Relaxed structures: Pca21 ZrO2(100) on I41/a ZrGeO4(001)

1 cell of ZrO2(100) on 1 of ZrGeO4(001), with [010] along [100]; the film is strained by −3.9% and −4.3% in the plane and +3.2% along its normal. The learned potential PET-MAD placed the film on the substrate, for up to three pairs of terminations. DFT then relaxed up to 6 Å on each side of the interface, with the rest of the substrate held and the rest of the film rigid, and the same atoms of each slab alone.

The strained slab of Pca21 ZrO2(100) alone (28 O and 14 Zr atoms), relaxed in r2SCAN+rVV10:
42
Lattice="4.8685 0 0 0 4.8685 0 0 0 32" pbc="T T F"
O 3.769 3.827 6.705
O 1.257 1.12 6.914
Zr 0.07 2.567 7.665
Zr 2.611 0.069 7.913
O 1.603 3.338 8.582
O 3.916 1.366 8.909
O 3.936 3.796 9.382
O 1.657 0.807 9.819
Zr 2.618 2.58 10.377
Zr 0.015 0.136 10.728
O 0.932 3.169 11.257
O 3.537 1.371 11.79
O 3.519 3.802 12.028
O 0.91 0.688 12.609
Zr 0.009 2.589 13.096
Zr 2.646 0.155 13.464
O 1.745 3.12 13.95
O 4 1.373 14.57
O 4.001 3.808 14.71
O 1.745 0.686 15.329
Zr 2.645 2.589 15.814
Zr 0.009 0.156 16.185
O 0.911 3.124 16.672
O 3.525 1.381 17.29
O 3.523 3.813 17.429
O 0.91 0.688 18.049
Zr 0.009 2.589 18.535
Zr 2.646 0.155 18.903
O 1.745 3.12 19.389
O 4.002 1.368 19.971
O 3.986 3.803 20.205
O 1.718 0.74 20.735
Zr 2.64 2.567 21.269
Zr 0.033 0.144 21.618
O 1.003 3.252 22.188
O 3.586 1.358 22.617
O 3.603 3.792 23.076
O 1.048 0.904 23.413
Zr 0.045 2.506 24.079
Zr 2.589 0.13 24.319
O 1.385 3.574 25.092
O 3.748 1.393 25.297
